Relaxed structures from a DFT study of Al substituting for Ni at the coincidence interface of NiAl(110) with O-terminated α-quartz SiO2(0001)

They can include metastable forms and reference structures, such as a clean host or a free molecule. Learned potentials proposed many of the starting structures, and made any amorphous part.

A periodic cell (Al93Ni91O96Si40), relaxed in r2SCAN with the first 54 atoms held:
320
Lattice="8.5906 0 0 0 20.2483 0 -0.2055 -1.1179 22.9978" pbc="T T T"
Al 0.323 1.729 0.011
Al 5.979 9.548 0.025
Al 0.394 13.598 -0.001
Ni 4.376 11.595 0.145
Ni 4.623 15.631 0.084
Ni 7.573 15.771 0.084
Al 6.074 5.73 0.183
Ni 1.766 19.882 0.2
Ni 4.412 19.917 0.238
Ni 7.407 20.069 0.189
Ni 7.306 3.6 0.286
Ni 2.131 4.267 0.263
Ni 1.568 7.398 0.301
Ni 7.726 11.599 0.334
Ni 4.506 3.777 0.377
Ni 7.671 7.635 0.387
Ni 3.167 9.546 0.438
Ni 1.755 11.624 0.533
O 2.204 10.683 20.132
Si 1.721 12.199 20.113
Si 6.151 -0.818 20.418
Si 1.805 7.101 20.401
Si 5.924 9.851 20.381
Si 6.051 14.707 20.443
Si 1.688 17.089 20.406
Si 5.831 4.633 20.533
Si 1.35 2.234 20.606
O 5.475 0.411 21.19
O 1.165 8.38 21.202
O 6.087 8.532 21.294
O 2.344 15.921 21.348
O 1.01 3.581 21.419
O 5.422 11.062 21.354
O 6.557 13.489 21.383
O 5.229 15.69 21.448
O 6.41 18.176 21.432
O 2.326 6.003 21.451
Al 2.36 9.73 21.535
O 0.728 17.831 21.503
O 6.87 3.853 21.569
O 1.46 12.817 21.64
O 1.416 0.973 21.668
O 4.889 5.296 21.715
Al -0.101 4.444 22.546
Al 3.287 5 22.596
Al 5.874 12.322 22.563
Al 5.809 16.915 22.613
Al 5.644 0.659 22.918
Al 0.334 8.46 22.94
Al 3.006 16.685 22.894
Al 0.069 16.781 22.876
Al 2.833 0.674 22.972
Al 2.891 12.56 22.989
Ni 1.487 14.754 22.977
Ni 4.692 13.731 1.827
Ni 4.657 17.79 1.837
Ni 7.369 17.814 1.769
Ni 7.421 13.735 1.924
Al 3.171 15.746 1.94
Ni 1.733 17.769 1.903
Ni 7.419 1.65 2.01
Al 0.357 3.653 2.034
Al 0.322 15.735 1.968
Al 6.054 15.759 1.977
Al 0.264 19.821 2.046
Ni 1.716 1.555 2.063
Ni 4.562 1.609 2.075
Ni 4.489 5.673 2.063
Ni 7.551 5.65 2.067
Al 6.009 7.647 2.09
Al 3.19 7.735 2.059
Ni 7.474 9.662 2.062
Al 6.041 11.708 2.065
Ni 1.753 13.708 2.094
Al 3.121 19.813 2.123
Al 5.998 19.863 2.061
Al 3.108 3.592 2.25
Al 5.999 3.659 2.202
Ni 1.753 5.702 2.181
Ni 4.718 9.704 2.196
Al 3.261 11.684 2.25
Al 0.359 7.697 2.273
Ni 1.68 9.717 2.312
Al 0.28 11.716 2.317
Al 0.262 17.767 3.916
Al 3.178 17.771 3.941
Al 6.02 13.748 4.046
Ni 1.746 15.749 3.952
Ni 7.446 15.75 4.004
Ni 4.611 15.768 3.98
Al 6.028 17.787 3.962
Al 0.272 1.588 4.091
Al 3.13 1.58 4.135
Al 6.027 1.59 4.109
Ni 7.488 3.618 4.12
Al 0.302 5.644 4.149
Al 6.032 5.633 4.104
Ni 4.602 7.65 4.078
Ni 7.436 7.648 4.14
Al 3.206 13.743 4.079
Al 0.289 13.752 4.107
Ni 1.679 19.808 4.076
Ni 4.593 19.803 4.066
Ni 7.45 19.805 4.067
Ni 1.667 3.616 4.178
Ni 4.58 3.608 4.16
Al 3.145 5.644 4.158
Ni 1.774 7.682 4.177
Al 0.274 9.7 4.223
Al 3.195 9.693 4.2
Al 6.062 9.689 4.165
Ni 1.759 11.711 4.242
Ni 4.651 11.711 4.209
Ni 7.417 11.744 4.218
Ni 1.711 17.793 5.883
Al 0.346 15.752 6.04
Al 3.126 15.761 6.034
Al 6.018 15.763 6.045
Ni 4.559 17.799 6.002
Ni 7.481 17.757 5.977
Ni 4.593 1.596 6.139
Ni 4.602 5.601 6.11
Al 3.21 7.666 6.143
Al 6.027 7.65 6.147
Ni 1.75 13.719 6.148
Al 0.283 19.805 6.113
Al 3.124 19.819 6.08
Al 6.024 19.807 6.081
Ni 1.665 1.579 6.177
Ni 7.471 1.569 6.179
Al 0.292 3.618 6.22
Al 3.108 3.609 6.155
Al 6.05 3.572 6.163
Ni 7.477 5.623 6.165
Ni 1.685 5.677 6.181
Al 0.265 7.681 6.204
Ni 1.711 9.704 6.232
Ni 4.627 9.692 6.197
Ni 7.45 9.723 6.2
Al 0.285 11.729 6.247
Al 3.184 11.719 6.212
Al 6.032 11.766 6.231
Ni 4.593 13.754 6.154
Ni 7.454 13.763 6.164
Ni 4.476 15.807 8.031
Ni 7.572 15.772 8.022
Al 0.342 17.778 7.956
Al 3.069 17.802 7.962
Al 6.024 17.766 7.96
Al 3.129 1.555 8.099
Ni 4.486 3.559 8.146
Al 5.985 5.475 8.072
Al 3.163 5.641 8.107
Ni 1.827 7.687 8.074
Ni 4.54 19.786 8.06
Ni 7.456 19.794 8.134
Al 6.03 1.527 8.165
Al 0.274 1.574 8.242
Ni 4.652 7.661 8.163
Al 3.18 9.691 8.179
Al 5.985 9.839 8.168
Al 0.348 13.746 8.152
Al 3.19 13.753 8.196
Al 5.946 13.845 8.236
Ni 1.704 19.832 8.233
Ni 1.725 3.612 8.292
Ni 7.555 3.606 8.288
Al 0.293 5.665 8.283
Al 0.265 9.71 8.261
Ni 1.777 11.744 8.268
Ni 4.579 11.754 8.259
Ni 7.389 11.793 8.345
Ni 1.763 15.722 8.288
Al 7.163 7.641 8.647
Ni 6.066 15.844 9.849
Ni 4.549 17.765 9.764
Ni 7.455 17.837 9.795
Ni 7.482 13.812 9.94
Ni 4.53 1.582 10.004
Ni 1.861 5.622 10.017
Ni 4.625 5.718 9.971
Ni 0.435 7.635 10.02
Ni 1.666 17.814 9.957
Ni 1.831 1.581 10.061
Al 5.944 3.604 10.07
Ni 4.625 9.645 10.05
Ni 1.747 9.772 10.06
Ni 1.768 13.666 10.11
Ni 7.376 1.664 10.155
Ni 7.216 5.741 10.157
Ni 7.271 9.463 10.156
Ni 5.913 19.74 10.174
Al 0.116 -0.386 10.341
Al 0.274 11.745 10.32
Al 0.222 15.87 10.315
Al 3.023 7.716 10.372
Al 3.253 11.648 10.35
Al 3.273 15.832 10.352
Al 3.29 -0.504 10.453
Al 0.376 3.617 10.546
Al 3.244 3.658 10.511
Al 6.022 11.705 10.57
Al 5.738 7.707 10.944
O 4.56 12.367 11.623
O 7.612 11.331 11.698
O 3.145 14.56 11.652
Al 5.997 17.517 11.664
O 0.179 15.344 12.021
Al 5.536 0.948 12.07
Al 0.872 8.096 12.19
Al 1.356 18.366 12.178
O 0.314 -0.422 12.312
O 0.608 4.195 12.252
O 3.622 4.161 12.303
Al 5.247 5.324 12.285
O 2.683 8.037 12.316
O 7.037 5.617 12.376
O 2.905 19.214 12.538
O 7.134 1.469 12.598
Si 3.935 13.531 12.646
O 4.603 17.179 12.693
O 5.046 7.073 12.769
O 7.221 17.383 12.901
O 0.369 9.434 13.141
O 4.528 1.776 13.224
Si 8.356 5.178 13.177
Si 8.099 10.768 13.186
Si 8.198 16.185 13.238
Si 8.278 0.67 13.368
Si 4.016 18.441 13.439
Si 3.814 7.873 13.462
O 5.12 14.288 13.477
Si 4.007 3.208 13.566
O 0.656 6.571 13.691
O 2.939 12.735 13.689
O 0.983 17.237 13.68
O 5.223 19.524 13.74
O 0.378 11.979 13.834
O 0.795 1.702 13.932
O 5.256 4.291 13.981
O 4.381 9.26 14.05
O 6.734 10.468 13.982
O 7.556 15.184 14.348
O 7.636 -0.135 14.64
O 7.819 4.543 14.593
O 3.125 6.981 14.63
O 2.913 3.097 14.737
Si 1.749 12.197 14.678
Si 6.077 14.601 14.763
O 3.284 17.944 14.803
Si 5.691 9.685 14.908
Si 6.151 -0.578 15.094
Si 1.574 6.87 15.098
Si 1.811 17.388 15.133
Si 1.718 2.09 15.193
Si 6.344 4.422 15.237
O 2.042 10.786 15.443
O 6.226 13.199 15.547
O 6.321 8.342 15.576
O 1.725 15.912 15.691
O 2.215 0.686 15.813
O 1.13 8.272 15.767
O 1.512 13.304 15.829
O 5.439 15.703 15.771
O 6.145 18.267 15.854
O 5.463 0.561 15.997
O 5.912 5.75 16.024
O 5.261 10.726 16.045
O 6.187 3.101 16.111
O 1.478 5.617 16.088
O 1.136 18.48 16.094
O 0.968 2.958 16.337
Si 1.585 9.662 16.527
Si 6.09 7.21 16.709
Si 5.729 12.14 16.663
Si 1.571 14.655 16.692
Si 5.755 16.968 16.736
Si 1.699 -0.438 16.855
Si 5.666 1.826 16.965
Si 1.247 4.361 17.093
O 2.859 9.304 17.443
O 0.358 10.2 17.447
O 4.405 12.655 17.415
O 0.199 14.784 17.536
O 4.245 2.202 17.636
O 7.407 7.122 17.648
O 4.77 7.521 17.572
O 2.878 14.737 17.632
O 4.405 17.226 17.598
O 0.452 0.131 17.682
O 6.956 11.921 17.666
O 7.052 16.728 17.674
O 2.972 -0.808 17.759
O -0.123 4.675 17.904
O 2.568 4.215 18.046
O 6.76 1.462 18.07
Si 3.868 8.553 18.443
Si 8.07 11.103 18.487
Si 3.84 13.742 18.454
Si 8.142 15.896 18.524
Si 3.87 18.393 18.596
Si 7.952 6.004 18.683
Si 8.037 0.771 18.758
Si 3.6 3.166 18.758
O 0.805 16.753 19.087
O 4.817 9.603 19.207
O 0.391 12.251 19.199
O 5.107 14.43 19.159
O 5.208 19.071 19.154
O 0.65 6.552 19.443
O 0.188 1.967 19.537
O 4.848 3.88 19.509
O 3.041 7.679 19.532
O 7.33 10.2 19.609
O 2.926 13.108 19.596
O 6.734 5.645 19.677
O 7.587 -0.39 19.776
O 2.774 2.311 19.844
O 7.419 15.312 19.832
O 2.964 17.904 19.833

A periodic cell (Al92Ni92O96Si40), relaxed in r2SCAN with the first 54 atoms held:
320
Lattice="8.5906 0 0 0 20.2483 0 -0.2055 -1.1179 22.9978" pbc="T T T"
Al 0.323 1.729 0.011
Al 5.979 9.548 0.025
Al 0.394 13.598 -0.001
Ni 4.376 11.595 0.145
Ni 4.623 15.631 0.084
Ni 7.573 15.771 0.084
Al 6.074 5.73 0.183
Ni 1.766 19.882 0.2
Ni 4.412 19.917 0.238
Ni 7.407 20.069 0.189
Ni 7.306 3.6 0.286
Ni 2.131 4.267 0.263
Ni 1.568 7.398 0.301
Ni 7.726 11.599 0.334
Ni 4.506 3.777 0.377
Ni 7.671 7.635 0.387
Ni 3.167 9.546 0.438
Ni 1.755 11.624 0.533
O 2.204 10.683 20.132
Si 1.721 12.199 20.113
Si 6.151 -0.818 20.418
Si 1.805 7.101 20.401
Si 5.924 9.851 20.381
Si 6.051 14.707 20.443
Si 1.688 17.089 20.406
Si 5.831 4.633 20.533
Si 1.35 2.234 20.606
O 5.475 0.411 21.19
O 1.165 8.38 21.202
O 6.087 8.532 21.294
O 2.344 15.921 21.348
O 1.01 3.581 21.419
O 5.422 11.062 21.354
O 6.557 13.489 21.383
O 5.229 15.69 21.448
O 6.41 18.176 21.432
O 2.326 6.003 21.451
Al 2.36 9.73 21.535
O 0.728 17.831 21.503
O 6.87 3.853 21.569
O 1.46 12.817 21.64
O 1.416 0.973 21.668
O 4.889 5.296 21.715
Al -0.101 4.444 22.546
Al 3.287 5 22.596
Al 5.874 12.322 22.563
Al 5.809 16.915 22.613
Al 5.644 0.659 22.918
Al 0.334 8.46 22.94
Al 3.006 16.685 22.894
Al 0.069 16.781 22.876
Al 2.833 0.674 22.972
Al 2.891 12.56 22.989
Ni 1.487 14.754 22.977
Ni 4.699 13.732 1.824
Ni 4.661 17.79 1.837
Ni 7.374 17.812 1.771
Ni 7.426 13.737 1.92
Al 3.175 15.745 1.942
Ni 1.737 17.769 1.904
Ni 7.423 1.649 2.009
Al 0.363 3.654 2.035
Al 0.328 15.735 1.969
Al 6.058 15.76 1.977
Al 0.269 19.821 2.047
Ni 1.721 1.558 2.065
Ni 4.568 1.608 2.076
Ni 4.497 5.672 2.067
Ni 7.556 5.652 2.066
Al 6.009 7.649 2.085
Al 3.199 7.734 2.055
Ni 7.481 9.663 2.058
Al 6.047 11.71 2.067
Ni 1.757 13.706 2.098
Al 3.125 19.813 2.124
Al 6.003 19.862 2.062
Al 6.002 3.659 2.203
Ni 1.768 5.701 2.183
Ni 4.723 9.708 2.19
Al 3.269 11.687 2.25
Al 3.117 3.592 2.251
Al 0.372 7.698 2.267
Ni 1.691 9.72 2.312
Al 0.284 11.717 2.318
Al 0.27 17.768 3.919
Al 3.187 17.771 3.942
Al 6.032 13.747 4.047
Ni 1.752 15.747 3.956
Ni 4.622 15.77 3.981
Ni 7.456 15.751 4.001
Al 6.038 17.788 3.964
Al 0.281 1.591 4.094
Al 3.142 1.58 4.138
Al 6.036 1.593 4.112
Ni 7.495 3.617 4.113
Al 0.318 5.642 4.144
Al 6.035 5.634 4.109
Ni 7.443 7.646 4.108
Ni 4.609 7.651 4.082
Al 0.297 13.749 4.111
Al 3.22 13.744 4.079
Ni 1.687 19.808 4.077
Ni 4.601 19.803 4.066
Ni 7.458 19.809 4.067
Ni 1.684 3.611 4.179
Ni 4.592 3.61 4.171
Al 3.165 5.641 4.167
Ni 1.8 7.68 4.168
Al 0.288 9.699 4.217
Al 3.214 9.694 4.199
Al 6.068 9.686 4.162
Ni 1.776 11.715 4.238
Ni 4.665 11.71 4.216
Ni 7.423 11.742 4.218
Ni 1.723 17.794 5.886
Al 0.357 15.747 6.043
Al 3.14 15.757 6.035
Al 6.034 15.759 6.048
Ni 4.572 17.797 6.002
Ni 7.491 17.758 5.982
Ni 4.607 1.61 6.143
Ni 7.491 5.645 6.141
Al 6.033 7.648 6.132
Ni 1.77 13.715 6.148
Al 0.294 19.809 6.113
Al 3.137 19.824 6.082
Al 6.034 19.809 6.082
Ni 1.681 1.585 6.183
Ni 7.482 1.58 6.179
Al 0.302 3.625 6.215
Al 3.124 3.612 6.17
Al 6.07 3.603 6.178
Ni 4.612 5.605 6.156
Ni 1.714 5.664 6.181
Al 0.312 7.678 6.159
Al 3.2 7.662 6.155
Ni 1.748 9.712 6.218
Ni 4.637 9.682 6.218
Ni 7.463 9.691 6.18
Al 0.298 11.722 6.242
Al 3.209 11.715 6.218
Al 6.053 11.738 6.243
Ni 4.614 13.746 6.153
Ni 7.464 13.749 6.173
Ni 4.488 15.793 8.031
Ni 7.591 15.763 8.027
Al 0.357 17.775 7.956
Al 3.083 17.799 7.959
Al 6.034 17.762 7.966
Al 3.151 1.581 8.109
Ni 4.544 3.601 8.144
Al 3.16 5.638 8.145
Al 6.086 5.625 8.11
Ni 1.791 7.685 8.131
Ni 7.443 7.676 8.127
Ni 4.551 19.788 8.058
Ni 7.47 19.794 8.133
Al 6.041 1.53 8.156
Al 0.284 1.581 8.241
Al 0.284 5.688 8.23
Ni 4.608 7.654 8.155
Al 0.29 9.695 8.201
Al 3.194 9.68 8.193
Al 6.072 9.697 8.172
Al 0.367 13.729 8.156
Al 3.218 13.725 8.198
Al 5.964 13.832 8.239
Ni 1.722 19.838 8.226
Ni 1.724 3.627 8.304
Ni 7.547 3.61 8.27
Ni 1.8 11.725 8.263
Ni 4.634 11.703 8.266
Ni 1.782 15.708 8.287
Ni 7.399 11.773 8.351
Ni 6.079 15.84 9.847
Ni 4.552 17.756 9.765
Ni 7.475 17.831 9.795
Ni 7.498 13.812 9.946
Ni 4.562 1.584 9.999
Ni 1.777 5.651 10.03
Ni 4.668 5.699 9.965
Ni 4.678 9.648 10.024
Ni 1.682 17.812 9.956
Ni 1.834 1.585 10.059
Ni 7.376 1.645 10.144
Al 5.97 3.604 10.077
Ni 7.395 5.6 10.146
Ni 0.327 7.634 10.059
Ni 7.452 9.604 10.095
Ni 1.721 9.71 10.053
Ni 1.796 13.654 10.109
Al 6.084 7.665 10.222
Ni 5.924 19.729 10.173
Al 0.128 -0.387 10.344
Al 3.257 11.619 10.35
Al 0.306 11.754 10.326
Al 0.244 15.865 10.316
Al 3.3 -0.501 10.433
Al 3.14 7.676 10.417
Al 3.291 15.816 10.353
Al 3.248 3.668 10.495
Al 0.392 3.587 10.607
Al 6.044 11.735 10.569
O 4.571 12.351 11.625
O 7.634 11.306 11.7
O 3.157 14.543 11.651
Al 6.008 17.514 11.662
O 0.194 15.342 12.021
Al 5.541 0.889 12.091
Al 0.941 8.039 12.206
Al 1.366 18.367 12.179
O 0.318 -0.425 12.313
O 3.634 4.142 12.266
O 0.647 4.188 12.308
Al 5.269 5.393 12.286
O 7.077 5.598 12.3
O 2.768 7.958 12.292
O 2.914 19.208 12.543
O 7.113 1.447 12.644
Si 3.949 13.516 12.65
O 4.614 17.173 12.687
O 7.233 17.381 12.896
O 0.471 9.434 13.098
O 4.457 1.723 13.161
Si 8.355 5.19 13.18
O 4.986 6.845 13.163
Si 8.154 10.736 13.181
Si 8.211 16.184 13.238
Si 8.283 0.657 13.383
Si 4.026 18.433 13.438
Si 4.013 3.181 13.523
Si 3.828 7.835 13.541
O 5.135 14.282 13.472
O 0.633 6.61 13.692
O 2.964 12.722 13.703
O 0.994 17.236 13.68
O 5.243 19.517 13.729
O 0.409 11.97 13.821
O 0.8 1.692 13.932
O 5.3 4.187 13.947
O 4.426 9.274 13.984
O 6.816 10.409 14.002
O 7.566 15.185 14.348
O 7.801 4.595 14.6
O 7.657 -0.165 14.654
O 2.929 3.094 14.712
Si 1.767 12.185 14.686
O 2.988 7.199 14.771
Si 6.088 14.597 14.761
O 3.299 17.934 14.804
Si 5.712 9.662 14.889
Si 6.162 -0.583 15.095
Si 1.821 17.389 15.134
Si 1.732 2.101 15.181
Si 6.324 4.406 15.227
Si 1.458 6.946 15.16
O 2.038 10.775 15.46
O 6.244 13.196 15.544
O 6.294 8.318 15.592
O 1.726 15.914 15.694
O 2.223 0.702 15.821
O 0.94 8.316 15.844
O 1.52 13.303 15.828
O 5.443 15.696 15.769
O 6.134 18.263 15.856
O 5.469 0.566 15.98
O 5.848 5.711 16.03
O 5.284 10.725 16.015
O 6.228 3.092 16.127
O 1.406 5.658 16.113
O 1.151 18.487 16.089
O 0.975 2.98 16.313
Si 1.545 9.672 16.555
Si 6.059 7.172 16.704
Si 5.727 12.136 16.652
Si 1.575 14.653 16.692
Si 5.755 16.961 16.737
Si 1.71 -0.43 16.855
Si 5.677 1.823 16.962
Si 1.238 4.372 17.093
O 2.829 9.265 17.44
O 4.394 12.657 17.388
O 0.362 10.266 17.485
O 0.201 14.781 17.535
O 4.255 2.205 17.631
O 7.389 7.072 17.628
O 4.761 7.5 17.595
O 2.877 14.739 17.636
O 4.406 17.215 17.604
O 0.464 0.126 17.692
O 6.926 11.942 17.697
O 7.055 16.724 17.671
O 2.984 -0.809 17.753
O -0.116 4.642 17.946
O 2.577 4.225 18.024
O 6.756 1.434 18.074
Si 3.863 8.547 18.444
Si 3.843 13.735 18.445
Si 8.052 11.14 18.514
Si 8.144 15.893 18.523
Si 3.873 18.39 18.596
Si 3.601 3.174 18.745
Si 7.952 5.99 18.686
Si 8.041 0.761 18.763
O 0.806 16.75 19.088
O 4.817 9.604 19.2
O 0.372 12.283 19.234
O 5.109 14.418 19.159
O 5.21 19.066 19.155
O 0.65 6.566 19.433
O 0.182 1.961 19.545
O 4.847 3.884 19.507
O 3.049 7.689 19.555
O 7.331 10.213 19.627
O 2.93 13.098 19.587
O 6.741 5.65 19.696
O 7.592 -0.399 19.783
O 2.767 2.322 19.832
O 7.418 15.314 19.832
O 2.962 17.906 19.832

A slab (Al93Ni91O96Si40, net moment 1.9 μB), relaxed in r2SCAN with the first 54 atoms held:
320
Lattice="8.5906 0 0 0 20.2483 0 0 0 36.5" pbc="T T F"
Si 1.721 12.199 15.049
O 2.204 10.683 15.067
Si 1.805 7.101 15.336
Si 5.924 9.851 15.316
Si 1.688 17.089 15.341
Si 6.051 14.707 15.378
Si 6.151 19.43 15.353
Si 1.35 2.234 15.541
Si 5.831 4.633 15.468
O 5.475 0.411 16.125
O 1.165 8.38 16.137
O 6.087 8.532 16.229
O 5.422 11.062 16.289
O 6.557 13.489 16.318
O 2.344 15.921 16.283
O 1.01 3.581 16.354
O 2.326 6.003 16.386
O 5.229 15.69 16.383
O 0.728 17.831 16.438
O 6.41 18.176 16.367
O 6.87 3.853 16.504
Al 2.36 9.73 16.47
O 1.416 0.973 16.603
O 4.889 5.296 16.65
O 1.46 12.817 16.575
Al 8.49 4.444 17.481
Al 3.287 5 17.531
Al 5.874 12.322 17.498
Al 5.809 16.915 17.548
Al 3.006 16.685 17.829
Al 0.069 16.781 17.811
Al 0.117 0.612 17.944
Al 2.833 0.674 17.907
Al 5.644 0.659 17.853
Al 0.334 8.46 17.875
Al 0.188 12.48 17.932
Al 2.891 12.56 17.924
Ni 1.487 14.754 17.912
Al 5.774 8.43 17.958
Ni 4.417 14.513 18.017
Ni 7.367 14.653 18.017
Al 5.869 4.613 18.116
Ni 4.17 10.477 18.078
Ni 1.561 18.764 18.133
Ni 7.201 18.951 18.122
Ni 7.101 2.482 18.219
Ni 1.925 3.15 18.195
Ni 1.363 6.28 18.234
Ni 4.206 18.799 18.171
Ni 4.3 2.659 18.31
Ni 7.466 6.517 18.319
Ni 7.521 10.481 18.267
Ni 2.962 8.428 18.371
Ni 1.549 10.507 18.466
O 3.62 18.617 6.503
O 4.513 12.819 6.593
O 8.093 16.005 6.605
O 0.29 10.149 6.721
O 0.008 0.393 6.843
O 4.613 2.854 6.846
O 8.557 5.291 6.849
O 4.349 7.269 6.87
O 5.251 11.877 7.676
O 0.922 4.361 7.766
O 5.014 16.924 7.788
O 0.911 19.724 7.816
O 5.273 1.83 7.908
O 0.965 9.304 7.918
Si 7.527 16.323 8.05
Si 3.849 18.122 8.016
O 5.217 6.63 8.07
Si 4.049 12.87 8.143
Si 8.335 10.337 8.232
O 6.293 17.475 8.17
Si 8.287 0.368 8.429
Si 4.067 2.82 8.366
Si 8.296 5.2 8.44
Si 3.971 7.627 8.402
O 2.628 12.287 8.579
O 6.916 9.771 8.678
O 6.962 14.954 8.742
O 2.58 17.402 8.698
O 2.621 2.279 8.757
O 7.056 4.423 9.072
O 2.668 7.04 9.104
O 4.365 9.041 9.066
O 0.115 11.644 9.105
O 4.423 14.099 9.107
O 8.553 17.044 9.09
O 4.404 19.228 9.07
O 7.016 19.919 9.058
O 0.129 1.6 9.385
O 4.447 3.979 9.425
O 0.092 6.423 9.421
Si 5.734 9.573 9.749
Si 1.528 12.128 9.747
Si 5.807 14.618 9.796
Si 1.383 17.335 9.763
Si 5.695 19.638 9.929
Si 1.565 2.074 9.953
Si 5.846 4.386 10.131
Si 1.427 6.998 10.13
O 5.403 10.953 10.513
O 1.347 13.518 10.525
O 1.288 18.725 10.611
O 5.352 0.792 10.682
O 1.101 8.476 10.689
O 5.47 15.913 10.69
O 1.327 3.46 10.762
O 5.669 5.838 10.816
O 6.234 8.461 10.814
O 2.006 10.986 10.79
O 6.307 13.432 10.78
O 1.713 16.149 10.815
O 2.147 0.959 10.963
O 5.999 18.515 11.058
O 6.157 3.275 11.268
O 1.823 5.998 11.355
Si 1.654 9.666 11.635
Si 5.829 12.111 11.556
Si 1.589 14.736 11.551
Si 6.063 7.13 11.69
Si 5.788 17.074 11.747
Si 1.778 19.813 11.689
Si 5.725 1.824 11.849
Si 1.515 4.524 11.953
O 3.014 9.156 12.33
O 2.978 14.537 12.372
O 7.461 6.893 12.469
O 7.064 11.631 12.46
O 4.531 12.422 12.476
O 0.285 14.746 12.535
O 3.07 19.315 12.512
O 7.151 16.767 12.577
O 4.382 2.006 12.743
O 0.517 10.003 12.728
O 4.487 17.105 12.73
O 0.581 20.116 12.73
O 6.929 1.279 12.766
O 0.125 4.592 12.814
O 4.872 7.339 12.763
O 2.749 4.112 12.925
Si 3.886 13.626 13.338
Si 3.948 8.472 13.431
Si 8.174 15.881 13.443
Si 8.122 11.023 13.493
Si 3.876 18.368 13.533
Si 8.121 0.66 13.641
Si 8.047 5.869 13.561
Si 3.683 3.058 13.719
O 0.822 16.733 14.042
O 4.851 9.607 14.132
O 5.102 14.361 14.114
O 5.176 19.107 14.118
O 0.359 12.251 14.18
O 0.23 1.899 14.435
O 0.664 6.548 14.374
O 4.873 3.827 14.5
O 2.901 13.115 14.5
O 6.825 5.526 14.576
O 3.068 7.731 14.569
O 7.354 10.218 14.66
O 7.588 19.859 14.744
O 2.796 2.309 14.84
O 7.402 15.331 14.755
O 2.925 17.975 14.787
Ni 7.177 16.691 19.724
Ni 4.482 12.615 19.767
Ni 7.213 12.614 19.826
Ni 4.453 16.68 19.78
Ni 7.222 0.532 19.926
Al 0.119 14.622 19.905
Al 2.967 14.638 19.876
Al 5.85 14.646 19.905
Ni 1.525 16.649 19.85
Ni 1.517 0.441 19.983
Ni 4.358 0.493 19.991
Al 0.157 2.542 19.96
Ni 7.337 4.528 20.026
Ni 4.302 4.556 20.021
Al 5.813 6.529 20.041
Al 2.989 6.612 20.008
Ni 7.272 8.548 19.995
Al 5.837 10.589 19.979
Ni 1.553 12.593 20.015
Al 0.065 18.698 19.985
Al 5.8 18.743 19.991
Al 5.795 2.546 20.129
Ni 1.557 4.578 20.141
Ni 4.52 8.581 20.125
Al 2.917 18.688 20.057
Al 2.914 2.482 20.177
Al 0.155 6.57 20.218
Ni 1.478 8.592 20.246
Al 0.078 10.596 20.236
Al 3.061 10.558 20.166
Ni 1.546 14.635 21.89
Ni 4.414 14.664 21.907
Ni 7.244 14.65 21.93
Al 0.078 16.655 21.908
Al 2.966 16.656 21.916
Al 5.832 16.677 21.916
Al 0.08 0.477 21.997
Al 2.942 0.463 22.045
Al 5.823 0.476 22.015
Ni 7.282 2.498 22.029
Al 0.085 12.643 22.008
Al 3.017 12.637 21.99
Al 5.819 12.64 21.951
Ni 1.487 18.681 22.017
Ni 4.396 18.682 21.995
Ni 7.252 18.697 22.003
Ni 1.483 2.504 22.084
Ni 4.388 2.499 22.093
Al 0.101 4.531 22.117
Al 2.965 4.534 22.125
Al 5.829 4.522 22.075
Ni 4.409 6.542 22.054
Ni 7.231 6.525 22.099
Ni 1.587 6.56 22.139
Al 2.999 8.57 22.13
Al 5.865 8.563 22.104
Ni 1.573 10.609 22.13
Ni 4.455 10.598 22.102
Ni 7.204 10.626 22.103
Al 0.075 8.573 22.155
Ni 1.506 0.501 24.043
Ni 4.398 0.483 24.036
Ni 7.255 0.479 24.037
Ni 1.569 12.616 24.024
Ni 7.229 12.639 24.023
Al 0.107 14.647 23.957
Al 2.971 14.653 23.961
Al 5.818 14.666 23.961
Ni 1.533 16.66 23.96
Ni 4.383 16.692 23.977
Ni 7.255 16.672 23.993
Al 0.106 18.696 24.021
Al 2.931 18.7 24.007
Al 5.821 18.701 24.012
Al 0.085 2.519 24.101
Al 2.951 2.508 24.093
Al 5.84 2.493 24.097
Ni 4.416 4.503 24.139
Ni 1.528 4.55 24.15
Al 2.998 6.547 24.148
Al 5.82 6.544 24.14
Al 0.1 6.553 24.131
Ni 4.417 8.571 24.128
Al 0.1 10.606 24.09
Al 2.986 10.602 24.102
Al 5.836 10.605 24.115
Ni 4.407 12.629 24.075
Ni 7.25 4.533 24.164
Ni 1.538 8.578 24.16
Ni 7.264 8.581 24.156
Al 2.938 0.482 26.044
Al 0.101 12.637 25.982
Ni 1.544 14.638 25.979
Ni 4.397 14.678 25.979
Ni 7.247 14.662 25.974
Al 0.138 16.656 25.994
Al 2.95 16.666 26.046
Al 5.791 16.711 26.02
Ni 4.309 18.713 25.965
Ni 7.318 18.688 25.982
Al 5.827 0.422 26.084
Al 0.111 0.484 26.058
Ni 1.531 2.511 26.099
Ni 4.395 2.482 26.113
Ni 7.255 2.499 26.115
Al 2.974 4.519 26.149
Ni 1.568 6.559 26.13
Ni 7.241 6.556 26.138
Al 2.986 8.583 26.138
Al 5.819 8.586 26.14
Ni 1.529 10.6 26.097
Ni 4.398 10.598 26.083
Ni 7.279 10.6 26.1
Al 3.007 12.63 26.125
Al 5.802 12.627 26.116
Ni 1.533 18.691 26.093
Al 0.105 4.55 26.186
Al 5.818 4.525 26.185
Ni 4.399 6.556 26.207
Al 0.107 8.545 26.188
Ni 1.464 12.632 27.92
Ni 7.335 12.622 27.923
Ni 7.29 16.593 27.913
Ni 5.784 18.607 27.864
Ni 1.564 0.441 27.992
Ni 4.344 0.486 28.006
Ni 7.282 0.509 28.007
Ni 4.42 16.491 28.042
Ni 1.565 4.48 28.069
Ni 0.115 6.476 28.105
Ni 1.574 8.63 28.094
Ni 4.391 8.672 28.072
Ni 7.233 8.667 28.09
Al 0.112 14.598 28.088
Al 2.914 14.621 28.091
Al 5.851 14.55 28.093
Ni 1.465 16.713 28.079
Al 0.014 18.757 28.097
Al 0.12 2.467 28.218
Al 2.962 2.486 28.233
Al 5.816 2.457 28.169
Ni 7.253 4.488 28.154
Ni 4.362 4.574 28.168
Al 5.907 6.654 28.228
Al 0.115 10.65 28.217
Al 2.953 10.674 28.158
Al 5.837 10.682 28.155
Al 3.084 18.637 28.152
Al 2.881 6.584 28.274
Al 5.834 19.985 29.7
Al 0.089 8.002 29.789
Al 5.932 17.238 29.802
Al 8.554 16.713 29.949
Al 5.827 4.55 29.996
